Relaxed structures from a DFT study of interstitial N at the coincidence interface of Al3Sc(111) with Ta-terminated WC-type TaN(0001)

They can include metastable forms and reference structures, such as a clean host or a free molecule. Learned potentials proposed many of the starting structures, and made any amorphous part.

A slab (Al54N37Sc18Ta48), relaxed in r2SCAN with the first 36 atoms held:
157
Lattice="8.6688 5.0049 0 -8.6688 5.0049 0 0 0 36.1" pbc="T T F"
N -0.005 0.007 13.74
N -4.333 2.506 13.737
N -1.443 2.498 13.74
N 1.446 2.506 13.737
N -5.771 5.012 13.74
N -2.895 5.012 13.74
N 0.008 5.012 13.74
N 2.885 5.012 13.74
N 5.788 5.012 13.74
N -4.333 7.503 13.74
N -1.443 7.511 13.737
N 1.446 7.503 13.74
Ta -1.443 0.837 15.244
Ta 1.446 0.835 15.197
Ta -5.78 3.341 15.197
Ta -2.886 3.341 15.197
Ta -0.001 3.341 15.197
Ta 2.894 3.341 15.197
Ta 5.779 3.341 15.197
Ta -4.333 5.842 15.244
Ta -1.443 5.84 15.197
Ta 1.447 5.842 15.244
Ta 4.336 5.84 15.197
Ta 0.004 8.346 15.197
Al -1.443 2.571 17.52
Al 4.336 2.571 17.52
Al -8.611 4.976 17.52
Al -5.834 4.976 17.52
Al -2.831 4.976 17.52
Al -0.055 4.976 17.52
Al 2.948 4.976 17.52
Al 5.724 4.976 17.52
Al 1.446 7.576 17.52
Sc -4.333 2.506 17.713
Sc 1.446 2.506 17.713
Sc -1.443 7.511 17.713
Ta -1.444 0.838 6.499
Ta 1.446 0.838 6.499
Ta -5.778 3.34 6.499
Ta -2.888 3.34 6.499
Ta 0.001 3.34 6.499
Ta 2.891 3.34 6.499
Ta 5.78 3.34 6.499
Ta -4.333 5.843 6.499
Ta -1.444 5.843 6.499
Ta 1.446 5.843 6.499
Ta 4.336 5.843 6.499
Ta 0.001 8.345 6.499
N 0.001 0.004 7.973
N -4.333 2.506 7.973
N -1.443 2.506 7.973
N 1.446 2.506 7.973
N 4.336 2.506 7.973
N -5.778 5.009 7.973
N -2.888 5.009 7.973
N 0.001 5.009 7.973
N 2.891 5.009 7.973
N 5.781 5.009 7.973
N -1.443 7.511 7.973
N 1.446 7.511 7.973
Ta -1.443 0.838 9.396
Ta 1.446 0.838 9.396
Ta -5.778 3.34 9.396
Ta -2.888 3.34 9.396
Ta 0.001 3.34 9.396
Ta 2.891 3.34 9.396
Ta 5.781 3.34 9.396
Ta -4.333 5.843 9.396
Ta -1.443 5.843 9.396
Ta 1.446 5.843 9.396
Ta 4.336 5.843 9.396
Ta 0.001 8.345 9.396
N 0 0.004 10.852
N -4.333 2.506 10.851
N -1.443 2.505 10.851
N 1.446 2.506 10.851
N 4.336 2.505 10.851
N -5.777 5.009 10.852
N -2.889 5.009 10.852
N 0.002 5.009 10.852
N 2.89 5.009 10.852
N 5.782 5.009 10.851
N -1.443 7.511 10.851
N 1.446 7.51 10.851
Ta -1.443 0.838 12.307
Ta 1.446 0.838 12.302
Ta -5.778 3.34 12.302
Ta -2.888 3.34 12.302
Ta 0.002 3.34 12.302
Ta 2.891 3.34 12.302
Ta 5.781 3.34 12.302
Ta -4.333 5.843 12.307
Ta -1.444 5.843 12.302
Ta 1.446 5.843 12.307
Ta 4.336 5.843 12.301
Ta 0.001 8.345 12.302
Sc -1.444 0.837 19.964
Al -5.795 3.352 20.002
Al -2.871 3.353 20.002
Al -0.017 3.351 20.003
Al 2.908 3.353 20.002
Al 5.763 3.352 20.001
Al -7.223 5.82 20
Sc -4.333 5.844 19.966
Al -1.444 5.819 20.001
Sc 1.447 5.843 19.964
Al 4.335 5.823 20.001
Al 0.02 8.358 20.001
Al -2.89 1.675 22.369
Al -0.002 1.673 22.368
Al 2.894 1.674 22.372
Sc -7.222 4.177 22.352
Al -4.335 4.186 22.369
Sc -1.448 4.176 22.352
Al 1.445 4.181 22.368
Sc 4.334 4.179 22.352
Al 7.223 4.182 22.369
Al -2.896 6.678 22.374
Al 0 6.677 22.368
Al 2.889 6.68 22.368
Al 0.005 0.006 24.73
Sc -4.337 2.512 24.731
Al -1.448 2.508 24.726
Sc 1.443 2.513 24.734
Al 4.332 2.509 24.739
Al -5.775 5.016 24.739
Al -2.897 5.017 24.739
Al -0.009 5.011 24.729
Al 2.896 5.007 24.746
Al 5.77 5.008 24.744
Sc -1.448 7.52 24.734
Al 1.443 7.513 24.727
Sc -1.411 0.864 27.068
Al 1.465 0.881 27.118
Al -2.922 3.311 27.115
Al 0.022 3.344 27.102
Al 2.869 3.347 27.141
Al 5.792 3.346 27.141
Sc -4.34 5.837 27.13
Al -1.474 5.887 27.117
Sc 1.402 5.868 27.066
Al -0.031 8.348 27.105
Al 2.912 8.317 27.114
Al 4.33 5.869 27.154
Sc -1.459 4.15 29.378
Sc 1.449 9.156 29.379
Al -4.337 4.026 29.549
Sc 4.33 4.083 29.535
Al 1.379 4.213 29.516
Al 7.28 4.211 29.518
Al 0.062 1.687 29.599
Al -0.074 6.694 29.593
Al 2.885 6.662 29.604
Al 5.773 6.664 29.602
Al -5.863 6.561 29.817
Al -2.817 6.559 29.82
N -4.341 7.333 30.444
